Relaxed structures: amorphous Si80Mg13B7 oxynitride with 79% N

A learned potential made each cell by melting and quenching, and DFT then relaxed it at 0 K.

A cell of the glass, with its volume free (B3Mg5N45O12Si35), relaxed in r2SCAN+rVV10:
100
Lattice="10.4337 0 0 0 10.4337 0 0 0 10.4337" pbc="T T T"
Si 2.644 0.096 0.369
Si 7.034 0.918 0.396
Si 1.283 5.901 0.511
N 1.329 9.379 0.455
N 0.504 2.645 0.575
O 7.722 6.204 0.559
N 6.366 9.741 0.607
N 2.793 6.737 0.785
Si 6.251 5.912 1
N 8.775 3.275 1.515
N 5.373 7.334 1.623
N 6.508 1.825 1.783
N 0.451 5.213 1.815
Si 0.327 9.204 1.814
O 9.276 10.002 1.814
N 3.389 0.431 1.891
Si 0.038 3.54 1.989
Si 3.778 7.087 2.059
Si 6.128 8.845 2.125
Si 4.918 1.213 2.369
Si 7.378 3.202 2.442
N 6.271 4.667 2.365
N 9.999 7.827 2.561
O 4.353 2.696 2.94
Si 8.74 8.967 3.015
O 3.748 5.657 3.086
Si 10.422 6.262 3.138
N 7.32 8.19 3.052
N 1.168 9.884 3.128
Si 2.868 9.829 3.234
N 5.459 10.141 3.177
Si 4.808 4.289 3.271
N 3.267 8.11 3.309
N 0.263 3.077 3.625
Mg 7.346 6.285 3.656
N 9.137 5.431 3.95
O 7.955 2.984 4.086
N 1.188 6.408 4.316
Si 2.757 6.788 4.37
Si 9.424 3.858 4.504
N 8.939 10.013 4.464
Si 0.263 10.292 4.512
B 1.273 2.55 4.618
N 3.409 0.061 4.788
N 5.038 4.232 4.875
Si 5.161 10.231 4.866
N 1.169 1.182 4.995
O 5.748 1.219 5.391
N 2.214 3.29 5.428
O 6.377 6.379 5.393
Mg 4.166 2.585 5.461
B 2.357 0.592 5.641
Mg 7.716 1.363 5.601
Si 4.952 5.562 5.837
O 5.815 9.051 5.778
Mg 10.343 6.169 5.882
N 3.569 6.629 5.872
N 0.321 9.301 5.924
Si 9.05 9.052 6.01
N 8.759 7.431 6.115
N 9.942 3.772 6.17
Si 7.501 6.51 6.647
Si 1.284 3.929 6.72
N 2.353 0.329 7.08
N 7.87 4.957 7.211
N 1.323 5.55 7.198
N 7.97 9.86 7.236
B 6.646 4.247 7.29
Si 6.471 8.941 7.285
O 9.202 1.651 7.362
N 6.932 2.828 7.44
N 5.364 4.901 7.376
Si 2.512 6.701 7.395
Si 1.145 9.565 7.359
Si 8.861 3.415 7.55
O 4.22 2.134 7.558
N 6.552 7.316 7.881
N 1.779 8.167 8.03
Si 2.661 1.625 8.093
N 1.568 2.918 8.111
Si 5.688 2.071 8.224
O 5.392 9.648 8.219
Si 9.014 0.368 8.406
Si 5.365 6.181 8.52
N 3.72 6.531 8.575
N 10.389 9.784 8.616
N 9.233 3.769 9.15
Si 0.804 8.405 9.477
N 5.741 1.272 9.658
N 2.644 1.499 9.804
Si 1.7 3.016 9.848
Mg 9.068 5.716 9.778
Si 5.234 10.028 9.772
N 8.491 1.137 9.942
Si 3.542 5.702 10.04
N 0.256 6.914 10.041
N 5.27 5.414 10.12
O 3.745 9.561 10.063
N 2.276 4.574 10.229
Si 9.298 2.655 10.395

A cell of the glass, with its volume free (B3Mg6N43O12Si33), relaxed in r2SCAN+rVV10:
97
Lattice="10.2911 0 0 0 10.2911 0 0 0 10.2911" pbc="T T T"
Si 6.318 4.826 0.108
Si 9.158 5.464 0.245
O 8.368 1.797 0.296
N 2.945 4.451 0.429
Si 8.949 8.366 0.361
Mg 6.491 1.715 0.482
O 3.04 7.639 0.477
N 5.713 10.134 0.45
Mg 1.569 6.01 0.746
O 5.635 7.607 0.835
Si 0.616 9.637 0.885
N 8.45 6.88 1.024
O 10.117 4.954 1.423
N 9.294 9.541 1.53
N 2.329 2.046 1.571
Si 4.084 7.613 1.703
N 6.369 5.393 1.802
Si 6.983 7.083 1.807
Si 2.876 3.608 1.898
Si 5.847 9.771 2.116
N 1.593 9.612 2.321
N 6.073 1.13 2.67
N 4.394 3.465 2.749
N 3.885 6.211 2.7
N 7.139 8.601 2.699
N 4.462 8.914 2.762
Si 2.072 0.936 2.855
Si 5.095 5.015 2.87
O 1.91 4.367 3.011
Si 8.676 9.395 3.104
N 1.266 6.811 3.242
Mg 9.92 5.457 3.285
Si 4.801 2.009 3.573
N 8.37 3.009 3.583
Si 1.208 8.453 3.641
Si 2.505 5.763 3.69
N 3.541 0.885 3.839
Si 7.254 1.739 3.785
N 0.934 1.559 3.925
N 8.442 0.501 4.102
O 9.873 8.708 4.061
Si 9.584 1.969 4.17
Si 3.872 9.493 4.296
O 5.593 5.323 4.432
N 5.96 2.443 4.799
N 8.665 5.927 4.766
Mg 7.421 4.387 4.85
N 2.409 8.777 4.863
N 3.211 5.235 5.233
B 4.584 5.756 5.359
N 4.984 9.44 5.637
Si 1.15 1.54 5.707
N 9.971 2.394 5.776
Mg 9.175 9.589 6.037
Si 8.427 6.728 6.144
N 0.762 0.025 6.354
N 2.46 2.482 6.413
N 7.382 8.273 6.402
Si 6.14 2.445 6.548
N 5.043 6.542 6.461
O 7.58 1.711 6.604
Si 2.709 4.23 6.634
Si 5.663 8.164 6.616
Si 1.962 9.178 6.591
B 4.536 0.074 6.701
Si 8.983 2.356 7.11
N 4.987 1.387 7.167
O 1.292 4.731 7.232
N 6.505 3.993 7.254
N 9.512 7.717 7.325
N 3.229 10.167 7.31
Si 3.326 1.583 7.621
N 9.035 3.942 7.687
Si 5.486 5.352 7.683
N 7.532 6.092 7.652
N 1.881 7.87 7.697
N 3.934 4.415 7.859
Si 7.912 7.773 8.017
B 7.817 4.641 8.129
O 9.326 1.204 8.201
N 5.341 8.511 8.287
Si 0.244 4.348 8.417
Si 0.472 7.443 8.487
Mg 3.386 8.324 8.891
N 3.168 2.151 9.213
O 5.481 5.749 9.321
N 0.106 5.857 9.283
N 7.756 8.648 9.447
N 0.517 3.052 9.52
Si 3.844 3.734 9.472
Si 9.679 1.695 9.717
Si 6.081 8.9 9.713
N 7.85 4.658 9.761
N 0.264 8.302 10.05
N 0.747 0.718 10.234
Si 1.779 2.072 10.221
O 5.427 3.409 10.196

A cell of the glass, with its volume free (B3Mg6N47O12Si36), relaxed in r2SCAN+rVV10:
104
Lattice="10.519 0 0 0 10.519 0 0 0 10.519" pbc="T T T"
Si 4.943 5.481 0.005
N 8.956 6.294 0.229
N 2.655 0.521 0.259
N 5.895 10.083 0.279
Si 9.714 2.071 0.587
Si 7.179 3.597 0.639
Si 9.885 4.901 0.638
N 3.288 5.268 0.56
Si 8.373 7.715 0.903
N 8.866 0.52 1.002
N 6.29 5.066 0.966
N 8.844 3.544 1.08
Si 10.304 9.743 1.232
N 0.595 2.25 1.439
N 6.726 7.67 1.494
N 0.623 5.203 1.638
Si 1.85 1.16 1.711
O 6.398 2.537 1.651
Mg 4.759 0.637 1.872
Si 2.23 5.439 1.903
N 9.368 8.537 1.972
Si 6.2 6.252 2.239
N 0.986 10.274 2.38
N 3.152 1.67 2.627
O 2.005 7.037 2.65
O 4.655 6.288 2.739
Mg 10.368 6.918 2.807
Mg 10.428 3.671 2.956
N 2.76 4.521 3.205
Mg 8.314 10.338 3.173
O 9.306 5.442 3.337
O 4.441 9.698 3.306
Si 6.391 2.548 3.379
N 6.395 0.854 3.52
Si 3.222 2.909 3.73
O 6.844 5.882 3.655
B 1.899 7.714 3.805
N 4.972 3.464 3.895
Si 4.25 5.12 3.852
N 7.805 3.228 4.036
Si 0.663 10.051 4.066
Si 8.048 4.951 4.166
N 0.654 8.286 4.275
Si 5.891 9.988 4.274
O 7.244 9.052 4.375
N 9.721 0.213 4.572
O 3.09 7.943 4.598
Si 3.531 9.6 4.713
N 10.359 3.186 4.884
N 2.102 10.381 5.148
N 2.708 2.857 5.35
N 4.131 5.607 5.452
Si 8.803 3.172 5.551
N 4.926 9.678 5.66
N 8.958 7.561 5.824
B 7.739 8.503 5.765
Si 1.14 3.057 5.923
N 8.189 4.855 5.873
Mg 4.458 3.657 6.027
Si 3.151 6.813 5.984
Si 0.117 7.934 5.987
Si 9.318 0.28 6.207
N 1.441 6.751 6.2
N 6.666 7.563 6.353
Si 7.921 6.372 6.614
N 7.971 9.785 6.688
Si 1.534 0.168 6.814
O 0.852 1.643 6.828
N 8.648 1.926 6.792
Si 5.343 8.489 6.848
N 0.137 9.617 6.872
O 5.804 2.952 7.113
N 0.778 4.151 7.266
N 3.874 7.739 7.255
Si 1.075 5.842 7.625
B 7.17 10.057 7.787
N 5.859 9.513 8.135
O 7.923 6.013 8.232
N 10.391 6.94 8.161
N 2.381 0.174 8.313
Si 8.306 2.106 8.509
N 2.528 5.858 8.583
Mg 9.811 8.809 8.638
Si 5.6 3.096 8.668
Si 0.475 3.309 8.751
N 7.433 0.58 8.887
Si 3.514 7.282 8.869
Si 9.322 6.008 9.066
Si 5.601 0.279 9.222
N 4.672 1.659 9.189
N 9.838 2.074 9.313
N 2.145 3.011 9.304
N 4.678 4.371 9.252
Si 2.951 1.483 9.35
N 7.151 3.105 9.459
Si 2.971 4.504 9.543
N 10.29 4.654 9.524
O 2.737 8.401 9.724
Si 1.931 9.803 9.779
N 5.01 7.129 9.866
N 7.904 8.665 10.021
N 0.335 9.545 10.187
Si 6.126 8.286 10.506
Si 7.707 10.319 10.482

A cell of the glass, with its volume free (B3Mg5N45O12Si35), relaxed in r2SCAN+rVV10:
100
Lattice="10.4274 0 0 0 10.4274 0 0 0 10.4274" pbc="T T T"
Si 4.793 2.723 0.28
Si 1.804 1.833 0.508
N 1.966 5.961 0.842
N 5.716 1.285 0.873
N 1.674 0.146 0.951
Si 7.454 1.711 1.034
Si 3.725 5.463 1.057
Si 8.961 4.109 1.188
N 7.382 3.421 1.46
N 4.645 4.013 1.465
N 7.293 7.333 1.475
Si 3.825 8.162 1.614
N 9.324 5.715 1.682
O 1.948 2.782 1.931
Si 0.572 6.142 1.865
N 5.246 9.077 1.876
B 8.052 6.293 2.069
N 4.478 6.64 2.079
N 8.393 0.892 2.235
Si 5.057 0.305 2.29
N 9.887 3.253 2.302
Si 6.18 4.139 2.472
O 0.329 7.609 2.511
Si 2.266 10.31 2.579
Si 6.004 7.303 2.692
N 3.574 0.882 2.759
N 2.755 8.625 2.837
Mg 3.787 2.837 3.124
N 7.092 5.619 3.068
Si 0.961 3.27 3.185
O 1.168 5.094 3.223
Si 9.186 2.071 3.283
O 6.011 0.614 3.518
Si 1.261 8.357 3.616
Si 7.594 0.397 3.665
N 5.574 3.328 3.767
N 1.024 10.042 3.788
N 0.206 2.093 4.257
O 2.361 3.303 4.435
N 7.845 9.386 4.358
N 8.025 1.838 4.545
B 7.731 5.341 4.466
N 5.933 7.554 4.52
Si 6.703 2.915 4.913
Si 1.465 5.658 4.879
N 1.127 7.375 4.98
Si 0.641 0.629 5.115
Mg 3.848 7.718 5.125
N 7.691 4.217 5.23
N 8.373 6.512 5.174
Si 6.475 9.066 5.253
N 3.076 5.754 5.415
Mg 9.319 8.55 5.469
B 7.136 7.145 5.578
O 5.253 10.033 5.735
N 0.275 4.852 5.768
Si 2.369 2.74 5.964
N 2.03 1.128 6.113
Mg 9.315 3.225 6.083
N 9.935 10.355 6.075
O 5.863 2.268 6.165
Si 9.572 5.95 6.414
N 7.055 8.108 6.625
N 2.701 8.875 6.607
Si 5.697 0.806 6.817
Si 1.578 7.607 6.802
Si 3.348 5.325 7.023
N 10.266 7.395 7.148
N 3.053 3.532 7.262
Si 2.75 10.414 7.283
N 7.186 0.255 7.407
Si 9.032 0.455 7.403
O 4.932 5.451 7.439
O 8.749 5.104 7.542
N 9.46 2.063 7.744
N 4.239 0.893 7.785
N 2.328 6.424 7.918
Si 7.38 9.092 8.067
Si 3.871 2.499 8.464
N 9.041 9.465 8.468
O 1.978 0.012 8.744
Si 9.921 8.032 8.76
Si 5.288 5.103 9.01
N 5.248 3.338 9.138
Si 8.42 5.366 9.107
Si 9.496 2.472 9.351
N 6.48 8.578 9.376
N 8.829 6.98 9.522
N 6.777 5.672 9.585
Si 2.464 6.849 9.646
N 0.996 8.075 9.576
N 9.213 4.087 9.915
N 3.964 5.792 9.853
O 8.305 1.599 10.104
O 0.512 2.19 10.076
N 3.239 2.24 10.091
Si 1.877 9.447 10.062
Mg 5.108 9.704 10.132
Si 7.24 7.307 10.152
N 3.299 8.45 10.393

A cell of the glass, with its volume free (B3Mg6N45O11Si34), relaxed in r2SCAN+rVV10:
99
Lattice="10.4349 0 0 0 10.4349 0 0 0 10.4349" pbc="T T T"
Si 5.219 6.574 0.008
O 2.808 3.942 0.291
N 3.53 6.738 0.357
O 9.692 7.474 0.478
Si 2.498 7.996 0.801
Mg 5.774 2.848 0.939
N 7.838 3.9 0.946
Si 2.534 2.477 0.984
O 3.932 1.573 1.147
N 6.143 10.309 1.117
N 8.451 1.127 1.35
O 10.269 3.472 1.325
N 6.132 6.271 1.416
O 3.407 9.274 1.36
Si 4.446 0.083 1.627
B 7.091 0.853 1.728
Si 8.808 2.75 1.951
Si 7.505 5.348 2.017
N 1.468 7.216 1.972
Si 10.134 7.299 2.01
N 6.68 1.935 2.6
N 2.117 2.783 2.582
N 8.839 6.273 2.687
Si 0.621 3.563 2.776
Si 5.357 6.306 3.012
N 3.756 5.678 3.239
Si 2.175 6.296 3.249
N 4.491 0.365 3.313
N 9.887 8.357 3.316
N 0.657 0.576 3.468
N 9.559 2.922 3.546
N 6.568 5.041 3.457
N 1.025 5.03 3.617
Mg 3.367 3.736 3.846
Si 5.825 1.381 3.929
N 5.373 7.754 3.945
Mg 2.537 0.824 4.119
Si 8.898 7.279 4.196
Si 10.346 9.712 4.169
Si 4.813 9.32 4.285
Si 9.947 1.497 4.386
N 8.848 0.165 4.586
N 5.398 2.845 4.832
N 6.369 10.292 4.759
B 7.758 9.773 4.865
Si 6.355 4.36 5.018
N 1.933 6.934 4.953
N 3.303 9.328 5.021
Si 0.7 5.67 5.193
Mg 3.968 6.72 5.246
N 8.018 8.339 5.365
N 2.795 2.596 5.483
N 9.707 6.51 5.503
O 5.428 5.544 5.673
Si 2.049 8.526 5.757
N 0.612 9.482 5.767
N 0.221 1.619 6.002
O 7.661 4.178 6.006
Mg 6.413 7.199 6.07
Si 4.325 2.565 6.239
Si 1.391 2.844 6.407
N 0.905 4.519 6.375
B 0.603 0.299 6.587
Mg 6.193 10.339 6.727
Si 9.001 7.386 6.845
N 4.726 1.171 6.984
O 5.22 8.425 6.978
O 4.584 3.805 7.272
N 7.705 6.525 7.434
N 2.318 8.174 7.43
Si 7.999 4.884 7.507
N 1.067 0.29 7.989
N 1.402 2.946 8.149
Si 0.699 4.498 8.098
N 10.072 7.807 8.199
N 9.475 4.551 8.488
Si 1.296 7.286 8.492
Si 4.981 8.925 8.494
Si 4.818 1.006 8.648
N 7.133 3.901 8.627
Si 2.184 9.538 8.562
Si 5.421 3.794 8.683
N 6.132 10.274 8.71
N 1.714 5.669 8.883
Si 0.739 1.684 9.041
N 3.718 10.04 8.991
N 4.802 5.207 9.444
N 9.442 1.957 9.454
N 5.113 2.385 9.535
Si 8.548 3.533 9.566
N 5.741 8.028 9.747
N 1.58 8.387 9.807
Si 9.853 8.639 9.781
Si 3.114 5.308 9.91
N 8.326 9.492 9.884
Si 6.679 9.442 10.112
Si 9.11 0.525 10.368
O 1.639 1.606 10.403
O 0.062 10.1 10.405

A cell of the glass, with its volume free (B3Mg6N45O13Si35), relaxed in r2SCAN+rVV10:
102
Lattice="10.4387 0 0 0 10.4387 0 0 0 10.4387" pbc="T T T"
Si 8.958 10.423 0.078
O 9.62 6.538 0.221
O 2.504 5.785 0.268
Si 3.955 2.531 0.367
N 5.24 3.849 0.371
Mg 1.162 7.219 0.64
N 2.326 3.111 0.779
N 9.83 4.049 0.93
Si 9.264 2.191 0.966
N 7.408 8.078 1.003
N 7.745 2.876 1.414
N 4.918 1.736 1.529
N 2.814 0.097 1.618
N 8.804 0.411 1.705
Si 6.078 2.937 1.744
Mg 4.015 5.339 1.677
Si 1.032 3.59 1.786
N 0.257 1.992 2.125
Si 8.436 4.266 2.126
O 7.524 5.573 2.065
Si 6.807 7.042 2.166
N 5.102 6.921 2.31
Si 1.556 0.791 2.357
O 0.993 7.832 2.399
Si 4.305 0.471 2.46
N 5.411 9.71 2.572
Mg 7.365 9.847 2.882
Si 9.635 0.78 3.186
N 0.877 4.469 3.286
N 3.573 4.086 3.416
Si 5.173 8.264 3.379
N 6.06 3.277 3.472
N 0.714 0.1 3.599
N 7.022 7.918 3.707
N 8.723 3.963 3.765
Si 0.622 7.395 3.866
N 9.533 6.531 3.973
N 3.986 1.156 4.054
Si 4.496 2.882 4.223
Si 2.288 4.745 4.241
N 8.463 0.704 4.36
Si 9.982 4.951 4.356
Si 7.199 3.996 4.58
N 2.014 6.474 4.582
Si 8.013 6.995 4.748
N 4.051 8.561 4.653
B 1.063 9.815 4.803
N 0.308 8.624 5.065
Si 3.713 10.299 5.224
N 7.01 5.604 5.272
O 10.22 2.33 5.462
Si 3.292 7.201 5.488
O 2.109 10.28 5.502
Si 8.686 1.761 5.642
N 2.185 3.825 5.755
N 7.449 2.894 5.887
N 4.737 3.099 5.983
N 4.171 5.768 6.036
N 10.302 4.927 6.095
N 8.62 7.784 6.164
B 10.015 8.148 6.216
Si 0.666 3.376 6.373
Si 3.594 4.237 6.609
Si 5.814 5.923 6.552
N 4.455 10.378 6.738
N 5.85 7.628 6.92
Si 6.141 3.017 6.984
N 3.011 8.029 7.012
O 7.294 9.771 7.212
O 8.78 1.312 7.394
Si 7.437 8.146 7.377
Si 4.537 8.752 7.435
Si 0.239 5.851 7.54
N 0.309 7.71 7.48
B 1.899 7.439 7.645
N 6.088 4.579 7.752
N 0.634 2.805 7.92
N 6.127 1.681 8.079
N 0.649 10.429 8.053
Si 7.412 0.607 8.152
N 1.857 6.111 8.157
Si 4.679 0.678 8.32
Si 10.299 1.398 8.323
O 3.376 4.177 8.312
O 9.75 5.066 8.599
Si 0.459 9.02 8.825
N 7.688 7.531 8.869
N 4.745 9.465 9.014
Mg 2.123 2.826 9.124
Si 3.207 5.678 9.221
N 3.641 1.527 9.403
Si 5.921 4.896 9.477
N 4.808 6.216 9.477
O 1.794 8.462 9.608
O 7.549 0.11 9.686
N 9.703 1.457 9.946
O 7.533 4.925 9.976
Mg 5.835 7.997 10.003
Si 9.134 5.094 10.06
N 9.734 9.002 10.094
Mg 3.021 9.978 10.089
Si 8.535 7.776 10.257
